Relaxed structures: Fm-3m LiF(100) on R-3m KPrS2(10-14)

9 cells of LiF(100) on 2 of KPrS2(10-14), with [01-1] along [1-210]; the film is strained by +4.2% and +0.0% in the plane and −1.1% along its normal. The learned potential PET-MAD placed the film on the substrate, for up to three pairs of terminations. DFT then relaxed up to 6 Å on each side of the interface, with the rest of the substrate held and the rest of the film rigid, and the same atoms of each slab alone.

The interface (81 F, 12 K, 81 Li, 12 Pr and 24 S atoms), relaxed in r2SCAN+rVV10:
210
Lattice="8.4145 0 0 0 8.7677 0 0 0 48" pbc="T T F"
S 0.002 1.022 7.019
S 4.209 1.022 7.019
K 2.106 7.359 7.086
K 6.314 7.359 7.086
Pr 2.103 2.86 7.269
Pr 6.311 2.86 7.269
S -0.001 4.882 7.314
S 4.207 4.882 7.314
S 2.102 3.033 10.076
S 6.31 3.033 10.076
K 4.205 0.628 10.191
K 8.413 0.628 10.191
Pr 4.205 5.048 10.179
Pr 8.412 5.048 10.179
S 2.098 7.008 10.339
S 6.306 7.008 10.339
S 0 5.134 13.105
S 4.207 5.134 13.105
K 2.104 2.711 13.258
K 6.311 2.711 13.258
Pr 2.104 7.095 13.258
Pr 6.311 7.095 13.258
S 0 0.288 13.412
S 4.207 0.288 13.412
S 2.104 7.153 16.138
S 6.311 7.153 16.138
Pr 0 0.346 16.291
Pr 4.207 0.346 16.291
K 0 4.73 16.291
K 4.207 4.73 16.291
S 2.104 2.307 16.445
S 6.311 2.307 16.445
S 0.003 0.425 19.191
S 4.206 0.425 19.191
Pr 6.311 2.373 19.338
K 2.104 6.785 19.334
K 6.313 6.781 19.282
Pr 2.104 2.376 19.35
S -0.001 4.347 19.446
S 4.209 4.348 19.446
S 6.312 2.521 22.224
S 2.105 2.544 22.254
Pr 4.221 4.534 22.268
Pr 8.403 4.533 22.268
K 4.22 0.084 22.436
K 8.406 0.084 22.432
S 6.313 6.428 22.36
S 2.104 6.385 22.528
F 4.766 4.447 24.781
F 7.863 4.438 24.779
Li 6.32 2.852 24.876
Li 6.312 6.159 24.869
F 4.875 1.503 25.184
F 7.76 1.502 25.184
Li 3.427 2.95 25.23
Li 0.791 2.95 25.228
Li 0.818 6.061 25.181
Li 3.401 6.057 25.184
F 4.866 7.485 25.211
F 7.767 7.484 25.209
Li 6.317 0.105 25.288
F 2.108 4.465 25.273
Li 0.745 0.113 25.427
Li 3.474 0.113 25.427
F 2.11 1.512 25.354
F 2.111 7.505 25.407
F 6.317 3.068 27.064
Li 4.93 4.497 27.111
Li 7.701 4.495 27.111
F 6.317 5.917 27.063
F 6.317 0.115 27.195
Li 4.929 1.599 27.169
Li 7.705 1.598 27.17
F 0.679 3.044 27.179
F 3.54 3.043 27.179
Li 2.107 4.499 27.174
F 0.682 5.939 27.172
F 3.537 5.938 27.173
Li 4.924 7.389 27.168
Li 7.709 7.387 27.167
F 0.688 0.124 27.283
F 3.532 0.124 27.284
Li 2.11 1.58 27.259
Li 2.109 7.413 27.272
Li 6.315 3.049 29.147
F 4.928 4.498 29.139
F 7.706 4.499 29.139
Li 6.316 5.947 29.144
Li 0.686 0.118 29.18
Li 3.527 0.119 29.179
Li 6.314 0.116 29.15
F 2.11 1.595 29.178
F 4.93 1.596 29.155
F 7.704 1.596 29.155
Li 0.693 3.05 29.154
Li 3.523 3.049 29.155
F 2.109 4.498 29.151
Li 0.691 5.946 29.154
Li 3.523 5.944 29.153
F 2.11 7.405 29.177
F 4.928 7.401 29.151
F 7.706 7.401 29.151
F 0.707 0.117 31.124
F 3.512 0.117 31.124
F 6.317 0.117 31.124
Li 2.109 1.578 31.124
Li 4.914 1.578 31.124
Li 7.719 1.578 31.124
F 0.707 3.04 31.124
F 3.512 3.04 31.124
F 6.317 3.04 31.124
Li 2.109 4.501 31.124
Li 4.914 4.501 31.124
Li 7.719 4.501 31.124
F 0.707 5.962 31.124
F 3.512 5.962 31.124
F 6.317 5.962 31.124
Li 2.109 7.423 31.124
Li 4.914 7.423 31.124
Li 7.719 7.423 31.124
Li 0.707 0.117 33.084
Li 3.512 0.117 33.084
Li 6.317 0.117 33.084
F 2.109 1.578 33.084
F 4.914 1.578 33.084
F 7.719 1.578 33.084
Li 0.707 3.04 33.084
Li 3.512 3.04 33.084
Li 6.317 3.04 33.084
F 2.109 4.501 33.084
F 4.914 4.501 33.084
F 7.719 4.501 33.084
Li 0.707 5.962 33.084
Li 3.512 5.962 33.084
Li 6.317 5.962 33.084
F 2.109 7.423 33.084
F 4.914 7.423 33.084
F 7.719 7.423 33.084
F 0.707 0.117 35.045
F 3.512 0.117 35.045
F 6.317 0.117 35.045
Li 2.109 1.578 35.045
Li 4.914 1.578 35.045
Li 7.719 1.578 35.045
F 0.707 3.04 35.045
F 3.512 3.04 35.045
F 6.317 3.04 35.045
Li 2.109 4.501 35.045
Li 4.914 4.501 35.045
Li 7.719 4.501 35.045
F 0.707 5.962 35.045
F 3.512 5.962 35.045
F 6.317 5.962 35.045
Li 2.109 7.423 35.045
Li 4.914 7.423 35.045
Li 7.719 7.423 35.045
Li 0.707 0.117 37.005
Li 3.512 0.117 37.005
Li 6.317 0.117 37.005
F 2.109 1.578 37.005
F 4.914 1.578 37.005
F 7.719 1.578 37.005
Li 0.707 3.04 37.005
Li 3.512 3.04 37.005
Li 6.317 3.04 37.005
F 2.109 4.501 37.005
F 4.914 4.501 37.005
F 7.719 4.501 37.005
Li 0.707 5.962 37.005
Li 3.512 5.962 37.005
Li 6.317 5.962 37.005
F 2.109 7.423 37.005
F 4.914 7.423 37.005
F 7.719 7.423 37.005
F 0.71 0.116 38.969
F 3.514 0.116 38.969
F 6.319 0.116 38.969
Li 2.115 1.581 38.981
Li 4.92 1.581 38.981
Li 7.725 1.581 38.981
F 0.71 3.038 38.969
F 3.514 3.038 38.969
F 6.319 3.038 38.969
Li 2.115 4.504 38.981
Li 4.92 4.504 38.981
Li 7.725 4.504 38.981
F 0.71 5.961 38.969
F 3.514 5.961 38.969
F 6.319 5.961 38.969
Li 2.115 7.426 38.981
Li 4.92 7.426 38.981
Li 7.725 7.426 38.981
Li 0.708 0.116 40.893
Li 3.513 0.116 40.893
Li 6.318 0.116 40.893
Li 0.708 3.038 40.893
Li 3.513 3.038 40.893
Li 6.318 3.038 40.893
Li 0.708 5.961 40.893
Li 3.513 5.961 40.893
Li 6.318 5.961 40.893
F 2.114 1.578 40.972
F 4.919 1.578 40.972
F 7.724 1.578 40.972
F 2.114 4.5 40.972
F 4.919 4.5 40.972
F 7.724 4.5 40.972
F 2.114 7.423 40.972
F 4.919 7.423 40.972
F 7.724 7.423 40.972

The strained slab of Fm-3m LiF(100) alone (81 F and 81 Li atoms), relaxed in r2SCAN+rVV10:
162
Lattice="8.4145 0 0 0 8.7677 0 0 0 28.8" pbc="T T F"
F 2.112 1.59 6.529
F 4.917 1.59 6.529
F 7.722 1.59 6.529
F 2.112 4.513 6.529
F 4.917 4.512 6.529
F 7.722 4.512 6.529
F 2.112 7.435 6.529
F 4.917 7.435 6.529
F 7.722 7.435 6.529
Li 0.708 0.127 6.589
Li 3.512 0.129 6.588
Li 6.317 0.126 6.589
Li 6.318 3.048 6.588
Li 0.708 3.05 6.588
Li 3.514 3.05 6.588
Li 0.707 5.973 6.589
Li 3.511 5.973 6.588
Li 6.316 5.972 6.588
F 0.71 0.129 8.517
F 3.514 0.129 8.517
F 6.319 0.129 8.517
Li 2.109 1.589 8.506
Li 4.914 1.59 8.505
Li 7.719 1.59 8.505
F 0.71 3.051 8.517
F 3.514 3.051 8.517
F 6.319 3.052 8.517
Li 2.109 4.512 8.504
Li 4.915 4.512 8.505
Li 7.718 4.512 8.504
F 0.709 5.974 8.517
F 3.514 5.974 8.517
F 6.319 5.974 8.517
Li 2.109 7.435 8.506
Li 4.914 7.434 8.505
Li 7.719 7.434 8.505
Li 0.705 0.129 10.479
Li 3.51 0.129 10.479
Li 6.315 0.129 10.479
F 2.111 1.591 10.479
F 4.916 1.591 10.479
F 7.721 1.591 10.479
Li 0.707 3.051 10.479
Li 3.511 3.052 10.479
Li 6.316 3.051 10.48
F 2.111 4.513 10.479
F 4.916 4.513 10.479
F 7.721 4.513 10.479
Li 0.705 5.973 10.479
Li 3.51 5.974 10.479
Li 6.316 5.974 10.48
F 2.111 7.436 10.479
F 4.916 7.436 10.479
F 7.721 7.436 10.479
F 0.707 0.13 12.444
F 3.512 0.13 12.444
F 6.317 0.13 12.444
Li 2.109 1.591 12.444
Li 4.914 1.591 12.444
Li 7.719 1.591 12.444
F 0.707 3.053 12.444
F 3.512 3.053 12.444
F 6.317 3.053 12.444
Li 2.109 4.514 12.444
Li 4.914 4.514 12.444
Li 7.719 4.514 12.444
F 0.707 5.975 12.444
F 3.512 5.975 12.444
F 6.317 5.975 12.444
Li 2.109 7.436 12.444
Li 4.914 7.436 12.444
Li 7.719 7.436 12.444
Li 0.707 0.13 14.404
Li 3.512 0.13 14.404
Li 6.317 0.13 14.404
F 2.109 1.591 14.404
F 4.914 1.591 14.404
F 7.719 1.591 14.404
Li 0.707 3.053 14.404
Li 3.512 3.053 14.404
Li 6.317 3.053 14.404
F 2.109 4.514 14.404
F 4.914 4.514 14.404
F 7.719 4.514 14.404
Li 0.707 5.975 14.404
Li 3.512 5.975 14.404
Li 6.317 5.975 14.404
F 2.109 7.436 14.404
F 4.914 7.436 14.404
F 7.719 7.436 14.404
F 0.707 0.13 16.365
F 3.512 0.13 16.365
F 6.317 0.13 16.365
Li 2.109 1.591 16.365
Li 4.914 1.591 16.365
Li 7.719 1.591 16.365
F 0.707 3.053 16.365
F 3.512 3.053 16.365
F 6.317 3.053 16.365
Li 2.109 4.514 16.365
Li 4.914 4.514 16.365
Li 7.719 4.514 16.365
F 0.707 5.975 16.365
F 3.512 5.975 16.365
F 6.317 5.975 16.365
Li 2.109 7.436 16.365
Li 4.914 7.436 16.365
Li 7.719 7.436 16.365
Li 0.707 0.13 18.325
Li 3.512 0.13 18.325
Li 6.317 0.13 18.325
F 2.109 1.591 18.325
F 4.914 1.591 18.325
F 7.719 1.591 18.325
Li 0.707 3.053 18.325
Li 3.512 3.053 18.325
Li 6.317 3.053 18.325
F 2.109 4.514 18.325
F 4.914 4.514 18.325
F 7.719 4.514 18.325
Li 0.707 5.975 18.325
Li 3.512 5.975 18.325
Li 6.317 5.975 18.325
F 2.109 7.436 18.325
F 4.914 7.436 18.325
F 7.719 7.436 18.325
F 0.71 0.129 20.289
F 3.514 0.129 20.289
F 6.319 0.129 20.289
Li 2.115 1.594 20.301
Li 4.92 1.594 20.301
Li 7.725 1.594 20.301
F 0.71 3.051 20.289
F 3.514 3.051 20.289
F 6.319 3.051 20.289
Li 2.115 4.517 20.301
Li 4.92 4.517 20.301
Li 7.725 4.517 20.301
F 0.71 5.974 20.289
F 3.514 5.974 20.289
F 6.319 5.974 20.289
Li 2.115 7.439 20.301
Li 4.92 7.439 20.301
Li 7.725 7.439 20.301
Li 0.708 0.129 22.212
Li 3.513 0.129 22.212
Li 6.318 0.129 22.212
Li 0.708 3.051 22.212
Li 3.513 3.051 22.212
Li 6.318 3.051 22.212
Li 0.708 5.974 22.212
Li 3.513 5.974 22.212
Li 6.318 5.974 22.212
F 2.114 1.591 22.292
F 4.919 1.591 22.292
F 7.724 1.591 22.292
F 2.114 4.513 22.292
F 4.919 4.513 22.292
F 7.724 4.513 22.292
F 2.114 7.436 22.292
F 4.919 7.436 22.292
F 7.724 7.436 22.292
